Relaxed crystal structures

Sr2GaRuO6 (C2/m), relaxed in r2SCAN:
{"group": "C2/m", "cell": {"a": 9.542, "b": 5.508, "c": 5.549, "beta": 125.51}, "sites": [["Sr", "4i", 0.2501, 0, 0.7487], ["Ga", "2a", 0, 0, 0], ["Ru", "2d", 0, 0.5, 0.5], ["O", "4i", 0.251, 0, 0.2065], ["O", "8j", 0.0231, 0.2513, 0.2749]]}
